Relaxed point defects in Y3Ga5O12 (Ia-3d)

Each is one defect in a periodic cell, named by the atoms that it adds and removes. Nearby atoms may have rearranged, and its site needn't be the most stable one. Unless it was free, the lattice is the bulk crystal's, which may come from another functional.

One interstitial F atom (FGa20O48Y12, charge +1), loosely relaxed in r2SCAN:
81
Lattice="6.1412 6.1412 -6.1412 6.1412 6.1412 6.1412 6.1412 -6.1412 -6.1412" pbc="T T T"
O 11.942 0.683 -10.497
Ga 10.745 -0.009 -9.287
Ga 9.246 3.037 -9.219
O 13.507 2.335 -8.886
O 9.592 1.214 -8.523
Ga 12.302 3.031 -7.673
O 8.545 3.375 -7.375
O 8.018 -0.328 -6.804
O 6.856 -4.301 -6.491
O 12.973 4.32 -6.529
O 11.671 1.814 -6.414
Ga 9.238 -1.549 -6.152
Ga 9.213 4.595 -6.162
Y 15.353 4.593 -6.159
Ga 6.16 0.018 -6.113
Y 9.26 1.527 -6.122
O 6.849 1.835 -5.788
O 10.516 -0.373 -5.469
O 7.969 5.794 -5.516
O 14.133 6.482 -5.487
O 8.542 -2.735 -4.917
O 14.623 2.719 -4.922
O 9.887 3.415 -4.902
Y 6.14 -3.085 -4.589
Ga 6.1 3.07 -4.637
Y 12.278 3.26 -4.635
O 6.495 -0.67 -4.284
O 11.952 5.507 -4.318
O 15.694 4.904 -3.809
O 9.546 7.335 -3.784
O 8.944 1.213 -3.717
O 4.89 2.372 -3.437
O 7.331 3.759 -3.45
O 13.536 8.517 -3.419
O 11.711 1.701 -3.194
Y 10.69 -0.262 -3.117
Y 4.636 -0.009 -3.092
Ga 7.69 0.01 -3.063
Ga 9.1 3.09 -3.106
Y 7.677 6.126 -3.13
Ga 10.748 6.136 -3.057
Y 13.848 6.176 -3.086
Ga 9.193 9.14 -3.074
O 4.935 -2.427 -2.729
O 13.561 3.833 -2.75
O 10.99 2.822 -2.529
O 8.835 -1.288 -2.396
O 2.733 1.225 -2.384
O 9.524 4.92 -2.395
O 6.484 0.702 -1.859
O 5.791 5.421 -1.928
O 11.967 6.801 -1.839
Y 6.123 3.047 -1.562
Y 12.29 9.145 -1.538
Ga 12.482 3.206 -1.437
O 8.494 2.732 -1.257
O 3.747 3.398 -1.256
O 9.883 8.841 -1.238
O 10.443 0.327 -0.756
O 4.308 -0.356 -0.706
O 7.975 6.452 -0.742
O 11.644 4.342 -0.278
Ga 6.137 6.081 -0.168
Ga 9.224 1.53 -0.054
Ga 6.152 0.02 -0.035
Ga 12.262 -0.001 -0.041
Y 3.093 1.525 -0.002
Y 9.219 4.596 -0.02
Ga 9.174 7.656 -0.005
O 5.455 1.832 0.309
O 6.822 4.271 0.293
O 11.582 10.432 0.296
O 10.427 6.481 0.678
O 9.904 2.715 1.197
Ga 6.175 3.032 1.504
F 6.807 6.516 1.685
O 8.922 4.866 2.411
O 4.913 3.646 2.713
Ga 9.217 9.21 3.035
Ga 7.775 6.025 3.233
O 6.455 5.372 4.263

One interstitial F atom (FGa20O48Y12, charge +3), loosely relaxed in r2SCAN:
81
Lattice="6.1412 6.1412 -6.1412 6.1412 6.1412 6.1412 6.1412 -6.1412 -6.1412" pbc="T T T"
O 11.234 0.785 -10.795
Ga 10.635 -0.022 -9.16
F 12.88 1.74 -9.085
Ga 9.229 3.077 -9.058
O 9.517 1.241 -8.469
Ga 12.27 3.153 -7.673
O 8.522 3.429 -7.322
O 7.954 -0.377 -6.83
O 6.807 -4.318 -6.457
O 11.632 1.852 -6.534
O 12.906 4.323 -6.397
Ga 9.24 -1.553 -6.22
Ga 12.293 0.027 -6.246
Y 9.197 1.523 -6.135
Ga 9.191 4.61 -6.076
Y 15.342 4.565 -6.063
Ga 12.258 6.144 -6.109
O 6.834 1.848 -5.82
O 10.464 -0.343 -5.558
O 14.146 6.471 -5.471
O 7.864 5.782 -5.438
O 8.653 -2.784 -4.949
O 14.659 2.69 -4.948
O 9.891 3.391 -4.889
Y 6.357 -2.859 -4.629
Ga 6.127 3.056 -4.618
Y 12.291 3.055 -4.606
O 12.657 0.634 -4.384
O 6.483 -0.602 -4.341
O 11.95 5.453 -4.283
O 8.937 1.175 -3.75
O 9.476 7.255 -3.753
O 15.631 4.87 -3.725
O 4.889 2.364 -3.45
O 7.4 3.615 -3.379
O 13.589 8.554 -3.44
Y 10.823 -0.038 -3.221
Ga 9.466 9.025 -3.195
Y 4.588 0.006 -3.101
Ga 7.588 0.174 -3.107
Ga 9.272 3.004 -3.057
Y 7.728 5.867 -3.128
Ga 10.763 6.098 -3.065
Y 13.79 6.12 -3.073
O 4.929 -2.394 -2.813
O 11.075 2.32 -2.739
O 13.494 3.716 -2.724
O 7.796 -2.436 -2.592
O 2.72 1.158 -2.448
O 9.584 4.849 -2.388
O 8.554 -1.235 -2.27
O 5.807 5.428 -1.979
O 11.927 6.853 -1.858
O 6.415 0.724 -1.828
Y 6.068 3.028 -1.543
Ga 12.257 3.052 -1.529
Y 12.32 9.223 -1.531
O 3.747 3.352 -1.279
O 9.932 8.894 -1.292
O 8.61 2.734 -1.163
O 10.38 0.159 -0.97
O 8.006 6.487 -0.805
O 4.262 -0.35 -0.668
O 11.547 4.273 -0.303
Ga 12.252 -0.017 -0.197
Ga 9.249 1.373 -0.176
Y 3.034 1.494 -0.08
Y 9.174 4.675 -0.073
Ga 9.226 7.687 -0.067
Ga 12.258 6.174 -0.038
O 6.831 4.323 0.252
O 5.443 1.837 0.374
O 11.608 10.481 0.361
O 10.421 6.484 0.645
O 10.444 2.022 1.211
Ga 6.234 3.077 1.486
O 8.928 4.776 2.277
O 4.96 3.761 2.684
Ga 7.719 6.06 2.953
Ga 9.18 9.163 3.042
O 6.53 5.406 4.201

One interstitial F atom (FGa20O48Y12, atomic moments summing to 0.9 μB), loosely relaxed in r2SCAN:
81
Lattice="6.1412 6.1412 -6.1412 6.1412 6.1412 6.1412 6.1412 -6.1412 -6.1412" pbc="T T T"
F 11.777 1.458 -9.58
Ga 10.665 -0.094 -9.155
O 13.641 2.546 -8.823
O 9.473 1.201 -8.511
Ga 12.3 3.09 -7.69
O 8.543 3.433 -7.386
O 7.954 -0.323 -6.825
O 11.598 1.868 -6.495
O 12.955 4.331 -6.461
O 6.732 -4.269 -6.343
Ga 9.213 -1.5 -6.17
Ga 12.278 0.028 -6.151
Y 9.206 1.558 -6.153
Ga 9.248 4.631 -6.167
Y 15.31 4.616 -6.149
O 6.838 1.869 -5.816
O 10.437 -0.309 -5.47
O 8.014 5.851 -5.531
O 14.125 6.515 -5.466
O 8.547 -2.675 -4.92
O 14.64 2.726 -4.925
O 9.9 3.433 -4.918
Y 6.205 -2.843 -4.563
Ga 6.133 3.073 -4.594
Y 12.27 3.089 -4.604
O 5.739 5.685 -4.47
O 6.477 -0.589 -4.295
O 12.612 0.701 -4.31
O 11.923 5.478 -4.303
O 8.883 1.257 -3.774
O 9.527 7.394 -3.778
O 15.55 4.888 -3.728
O 4.89 2.416 -3.397
O 7.383 3.726 -3.405
O 13.524 8.546 -3.422
Ga 3.11 -3.071 -3.074
Ga 9.256 -3.021 -3.071
Y 4.594 0.049 -3.052
Y 10.736 0.024 -3.094
Ga 7.687 0.057 -3.053
Ga 9.206 3.084 -3.07
Ga 15.305 3.064 -3.067
Y 7.632 6.138 -3.095
Ga 10.712 6.164 -3.088
Y 13.77 6.15 -3.068
O 4.917 -2.274 -2.695
O 11.033 2.389 -2.716
O 13.462 3.719 -2.699
O 8.898 -1.162 -2.382
O 2.692 1.242 -2.364
O 9.509 4.941 -2.406
O 11.912 6.853 -1.855
O 6.482 0.726 -1.836
O 5.778 5.435 -1.803
Y 12.304 9.189 -1.576
Y 6.144 3.092 -1.53
Ga 12.236 3.071 -1.494
O 8.545 2.75 -1.218
O 3.743 3.424 -1.238
O 9.93 8.896 -1.239
O 4.317 -0.286 -0.685
O 10.458 0.345 -0.676
O 7.969 6.5 -0.713
O 11.581 4.357 -0.342
Ga 6.145 0.027 -0.001
Y 3.092 1.574 0.026
Ga 9.239 1.559 0.012
Y 9.202 4.633 -0.001
Ga 12.262 6.197 -0.013
Ga 9.202 7.703 -0.037
O 5.456 1.872 0.342
O 6.843 4.327 0.341
O 11.495 10.307 0.263
O 10.429 6.516 0.678
O 9.928 2.761 1.235
Ga 6.163 3.095 1.524
O 8.885 4.927 2.373
O 4.927 3.781 2.716
Ga 7.682 6.147 3.031
O 6.483 5.456 4.266
Ga 6.177 6.159 6.016

One interstitial F atom (FGa20O48Y12, charge +2, atomic moments summing to 0.9 μB), loosely relaxed in r2SCAN:
81
Lattice="6.1412 6.1412 -6.1412 6.1412 6.1412 6.1412 6.1412 -6.1412 -6.1412" pbc="T T T"
O 11.929 0.635 -10.507
Ga 10.741 -0.017 -9.255
F 13.253 2.049 -8.832
O 9.546 1.203 -8.569
Ga 12.136 3.104 -7.633
O 8.547 3.365 -7.418
O 7.973 -0.384 -6.84
O 6.827 -4.337 -6.512
O 11.576 1.797 -6.496
O 12.966 4.267 -6.496
Y 9.219 1.494 -6.202
Ga 9.213 4.552 -6.173
Ga 9.19 -1.587 -6.143
Ga 12.269 6.128 -6.145
Y 15.397 4.571 -6.016
O 6.829 1.812 -5.821
O 10.44 -0.393 -5.479
O 7.958 5.727 -5.507
O 14.122 6.438 -5.487
O 8.535 -2.828 -4.876
O 14.666 2.68 -4.941
O 9.91 3.376 -4.939
Y 6.1 -3.106 -4.688
Ga 6.101 3.034 -4.639
Y 12.293 3.029 -4.616
O 6.47 -0.646 -4.347
O 12.637 0.643 -4.348
O 11.957 5.406 -4.327
O 8.935 1.228 -3.828
O 15.685 4.869 -3.765
O 9.499 7.209 -3.777
O 4.88 2.352 -3.443
O 7.356 3.658 -3.433
O 13.502 8.497 -3.431
Ga 7.516 0.328 -3.216
Y 7.64 5.925 -3.15
Ga 9.462 8.952 -3.189
Y 4.554 -0.028 -3.121
Y 10.833 0.033 -3.141
Ga 9.24 3.041 -3.096
Ga 10.763 6.027 -3.08
Y 13.815 6.106 -3.086
O 4.932 -2.424 -2.815
O 11.071 2.343 -2.761
O 13.515 3.724 -2.763
O 8.056 -2.047 -2.592
O 2.715 1.179 -2.414
O 9.553 4.833 -2.396
O 8.738 -0.921 -2.3
O 6.391 0.72 -1.857
O 5.777 5.398 -1.888
O 11.923 6.808 -1.878
Ga 12.296 3.038 -1.567
Y 6.081 3.046 -1.545
Y 12.336 9.196 -1.54
O 8.508 2.667 -1.284
O 9.856 8.868 -1.292
O 3.71 3.348 -1.231
O 10.426 0.277 -0.753
O 7.965 6.437 -0.758
O 4.305 -0.396 -0.722
O 11.606 4.259 -0.359
Y 3.041 1.448 -0.078
Ga 9.209 1.49 -0.054
Ga 6.138 6.097 -0.057
Ga 12.261 6.123 -0.051
Ga 9.184 7.632 -0.055
Y 9.196 4.561 -0.041
O 6.827 4.266 0.298
O 11.58 10.405 0.305
O 5.416 1.807 0.356
O 10.419 6.445 0.626
O 9.896 2.687 1.18
Ga 6.171 3.044 1.498
O 8.875 4.858 2.341
O 4.917 3.76 2.705
Ga 9.199 3.024 3.012
Ga 7.684 6.083 3.026
Ga 9.193 9.162 3.056
O 6.482 5.416 4.258
Ga 6.13 6.105 6.092
